Relaxed crystal structures

AcAlI (P-3m1), relaxed in rev-vdW-DF2:
{"group": "P-3m1", "cell": {"a": 4.5, "c": 12.195}, "sites": [["Al", "2d", "1/3", "2/3", 0.0131], ["Ac", "2c", 0, 0, 0.1874], ["I", "2d", "1/3", "2/3", 0.6347]]}

BiOI (P4/nmm), relaxed in rev-vdW-DF2:
{"group": "P4/nmm", "origin": 2, "cell": {"a": 4.015, "c": 9.234}, "sites": [["Bi", "2c", 0.25, 0.25, 0.1335], ["O", "2a", 0.75, 0.25, 0], ["I", "2c", 0.25, 0.25, 0.6667]]}

RhTeI (P3m1), relaxed in rev-vdW-DF2:
{"group": "P3m1", "cell": {"a": 3.918, "c": 6.161}, "sites": [["Rh", "1a", 0, 0, 0], ["Te", "1c", "2/3", "1/3", 0.7789], ["I", "1b", "1/3", "2/3", 0.2554]]}

RhSeI (P3m1), relaxed in rev-vdW-DF2:
{"group": "P3m1", "cell": {"a": 3.792, "c": 5.781}, "sites": [["Rh", "1a", 0, 0, 0], ["Se", "1c", "2/3", "1/3", 0.7858], ["I", "1b", "1/3", "2/3", 0.2752]]}

BNI (Aem2), relaxed in rev-vdW-DF2:
{"group": "Aem2", "cell": {"a": 10.025, "b": 22.135, "c": 4.35}, "sites": [["B", "4c", 0.0625, 0.25, 0.0003], ["B", "4c", 0.1874, 0.25, 0.5], ["B", "4c", 0.3125, 0.25, 0.0001], ["B", "4c", 0.4374, 0.25, 0.5001], ["N", "4c", 0.0624, 0.25, 0.3335], ["N", "4c", 0.1875, 0.25, 0.8332], ["N", "4c", 0.3124, 0.25, 0.3332], ["N", "4c", 0.4376, 0.25, 0.8334], ["I", "8d", 0.1283, 0.0835, 0.2147], ["I", "8d", 0.3724, 0.0839, 0.5428]]}

BNI (Aem2), relaxed in r2SCAN+rVV10:
{"group": "Aem2", "cell": {"a": 9.998, "b": 22.235, "c": 4.332}, "sites": [["B", "4c", 0.0625, 0.25, -0.0001], ["B", "4c", 0.1874, 0.25, 0.4997], ["B", "4c", 0.3125, 0.25, -0.0002], ["B", "4c", 0.4375, 0.25, 0.5], ["N", "4c", 0.0624, 0.25, 0.3332], ["N", "4c", 0.1875, 0.25, 0.833], ["N", "4c", 0.3124, 0.25, 0.3331], ["N", "4c", 0.4376, 0.25, 0.8334], ["I", "8d", 0.1296, 0.0836, 0.2638], ["I", "8d", 0.3712, 0.0842, 0.5807]]}

IrTeI (P3m1), relaxed in rev-vdW-DF2:
{"group": "P3m1", "cell": {"a": 3.963, "c": 6.085}, "sites": [["Ir", "1a", 0, 0, 0], ["Te", "1c", "2/3", "1/3", 0.78], ["I", "1b", "1/3", "2/3", 0.2514]]}

BNI (P21/c), relaxed in rev-vdW-DF2:
{"group": "P2_1/c", "cell": {"a": 21.759, "b": 10.025, "c": 4.351, "beta": 86.53}, "sites": [["B", "4e", 0.075, 0.0626, 0.0598], ["B", "4e", 0.0744, 0.1875, 0.56], ["B", "4e", 0.0758, 0.9375, 0.5596], ["B", "4e", 0.0762, 0.8125, 0.0594], ["N", "4e", 0.0752, 0.0625, 0.393], ["N", "4e", 0.0741, 0.1876, 0.8931], ["N", "4e", 0.0756, 0.9376, 0.8929], ["N", "4e", 0.0764, 0.8125, 0.3925], ["I", "4e", 0.2447, 0.1215, 0.9917], ["I", "4e", 0.2445, 0.8775, 0.6645], ["I", "4e", 0.4149, 0.1221, 0.4397], ["I", "4e", 0.4148, 0.8779, 0.1128]]}

BNI (Cmc21), relaxed in rev-vdW-DF2:
{"group": "Cmc2_1", "cell": {"a": 21.934, "b": 5.027, "c": 8.723}, "sites": [["B", "4a", 0, -0.0002, -0.0001], ["B", "4a", 0, 0.4998, 0], ["B", "4a", 0, 0.2499, 0.25], ["B", "4a", 0, 0.7499, 0.2499], ["N", "4a", 0, -0.0002, 0.1664], ["N", "4a", 0, 0.4998, 0.1667], ["N", "4a", 0, 0.2502, 0.4166], ["N", "4a", 0, 0.7502, 0.4165], ["I", "8b", 0.1671, 0.1066, 0.285], ["I", "8b", 0.1671, 0.4974, 0.5345]]}
